Relaxed structures: Fm-3m Ag(111) on Pmc21 ScAlN2(100) [wurtzite (11-20)]

4 cells of Ag(111) on 1 of ScAlN2(100), with [1-21] along [001]; the film is strained by +2.5% and −1.3% in the plane and −0.2% along its normal. The learned potential PET-MAD placed the film on the substrate, for up to three pairs of terminations. DFT then relaxed up to 6 Å on each side of the interface, with the rest of the substrate held and the rest of the film rigid, and the same atoms of each slab alone.

The interface (Ag20Al12N24Sc12), relaxed in r2SCAN+rVV10:
68
Lattice="4.9339 0 0 0 5.9155 0 0 0 43.2" pbc="T T F"
Sc 2.434 1.011 6.771
Sc 4.901 4.91 6.772
N 4.542 0.983 6.906
N 2.078 4.938 6.906
N 1.951 2.125 8.408
N 4.422 3.794 8.409
Al 2.521 3.933 8.45
Al 0.052 1.985 8.451
Sc 2.454 1.039 10.111
N 4.621 1.086 10.137
N 2.154 4.832 10.137
Sc 4.924 4.878 10.113
Al 0.092 2.013 11.775
N 1.97 2.132 11.775
N 4.437 3.784 11.775
Al 2.559 3.903 11.775
Sc 2.464 1.038 13.436
N 4.626 1.085 13.436
N 2.159 4.83 13.436
Sc 4.931 4.878 13.436
Al 0.092 2.013 15.097
N 1.97 2.132 15.097
N 4.437 3.784 15.097
Al 2.559 3.903 15.097
Sc 2.464 1.038 16.758
N 4.626 1.085 16.758
N 2.159 4.83 16.758
Sc 4.931 4.878 16.758
Al 0.092 2.013 18.419
N 1.97 2.132 18.419
N 4.437 3.784 18.419
Al 2.559 3.903 18.419
Sc 2.464 1.038 20.079
N 4.626 1.085 20.079
N 2.159 4.83 20.079
Sc 4.931 4.878 20.079
Al 0.095 2.025 21.714
Al 2.562 3.892 21.714
N 1.979 2.115 21.754
N 4.446 3.802 21.755
N 4.603 1.087 23.349
N 2.136 4.832 23.349
Sc 2.454 1.017 23.438
Sc 4.921 4.902 23.438
Al 0.093 2.088 24.876
Al 2.56 3.834 24.878
N 1.919 2.128 25.055
N 4.387 3.794 25.056
Ag 1.014 0.734 27.097
Ag 3.48 5.226 27.093
Ag 3.496 2.162 27.187
Ag 1.028 3.801 27.181
Ag 4.28 0.758 29.47
Ag 1.787 2.252 29.489
Ag 4.255 3.711 29.489
Ag 1.813 5.203 29.47
Ag 2.573 0.763 31.826
Ag 0.106 2.242 31.826
Ag 2.573 3.721 31.826
Ag 0.106 5.2 31.826
Ag 0.88 0.764 34.156
Ag 3.347 2.243 34.156
Ag 0.88 3.722 34.156
Ag 3.347 5.201 34.156
Ag 4.131 0.764 36.504
Ag 1.664 2.243 36.504
Ag 4.131 3.722 36.504
Ag 1.664 5.201 36.504

The strained slab of Fm-3m Ag(111) alone (Ag20), relaxed in r2SCAN+rVV10:
20
Lattice="4.9339 0 0 0 5.9155 0 0 0 22.4" pbc="T T F"
Ag 1.039 0.767 6.541
Ag 3.506 2.246 6.541
Ag 1.039 3.725 6.541
Ag 3.506 5.204 6.541
Ag 4.271 0.766 8.863
Ag 1.804 2.246 8.863
Ag 4.271 3.724 8.864
Ag 1.804 5.203 8.864
Ag 2.576 0.766 11.204
Ag 0.11 2.245 11.204
Ag 2.576 3.724 11.204
Ag 0.11 5.202 11.204
Ag 0.884 0.767 13.534
Ag 3.351 2.246 13.534
Ag 0.884 3.725 13.534
Ag 3.351 5.203 13.534
Ag 4.134 0.767 15.882
Ag 1.667 2.246 15.882
Ag 4.134 3.725 15.882
Ag 1.667 5.203 15.882

The interface (Ag20Al12N24Sc12), relaxed in r2SCAN+rVV10:
68
Lattice="4.9339 0 0 0 5.9155 0 0 0 43.2" pbc="T T F"
N 1.918 2.082 6.535
N 4.385 3.836 6.535
Al 0.166 2.229 6.844
Al 2.633 3.689 6.844
Sc 2.455 1.004 8.152
N 4.599 1.103 8.239
N 2.132 4.816 8.239
Sc 4.923 4.914 8.153
N 1.971 2.114 9.842
N 4.437 3.802 9.841
Al 0.088 2.025 9.893
Al 2.554 3.891 9.893
Sc 2.464 1.038 11.521
N 4.626 1.085 11.521
N 2.159 4.83 11.521
Sc 4.931 4.878 11.521
Al 0.092 2.013 13.181
N 1.97 2.132 13.181
N 4.437 3.784 13.181
Al 2.559 3.903 13.181
Sc 2.464 1.038 14.842
N 4.626 1.085 14.842
N 2.159 4.83 14.842
Sc 4.931 4.878 14.842
Al 0.092 2.013 16.503
N 1.97 2.132 16.503
N 4.437 3.784 16.503
Al 2.559 3.903 16.503
Sc 2.464 1.038 18.164
N 4.626 1.085 18.164
N 2.159 4.83 18.164
Sc 4.931 4.878 18.164
Al 0.092 2.013 19.825
N 1.97 2.132 19.825
N 4.437 3.784 19.825
Al 2.559 3.903 19.825
Sc 2.452 1.039 21.495
N 4.614 1.084 21.466
N 2.147 4.836 21.463
Sc 4.919 4.88 21.493
Al 0.07 2 23.126
Al 2.537 3.925 23.126
N 1.951 2.144 23.169
N 4.417 3.781 23.17
N 4.545 0.962 24.658
N 2.078 4.968 24.655
Sc 2.444 1.057 24.816
Sc 4.912 4.873 24.814
Ag 4.653 0.866 27.106
Ag 2.184 5.093 27.116
Ag 2.155 2.265 27.433
Ag 4.622 3.695 27.439
Ag 2.966 0.715 29.574
Ag 0.498 5.247 29.578
Ag 0.455 2.211 29.689
Ag 2.921 3.749 29.691
Ag 1.254 0.763 31.99
Ag 3.721 2.242 31.99
Ag 1.254 3.721 31.99
Ag 3.721 5.2 31.99
Ag 4.495 0.764 34.32
Ag 2.028 2.243 34.32
Ag 4.495 3.722 34.32
Ag 2.028 5.201 34.32
Ag 2.811 0.764 36.668
Ag 0.344 2.243 36.668
Ag 2.811 3.722 36.668
Ag 0.344 5.201 36.668
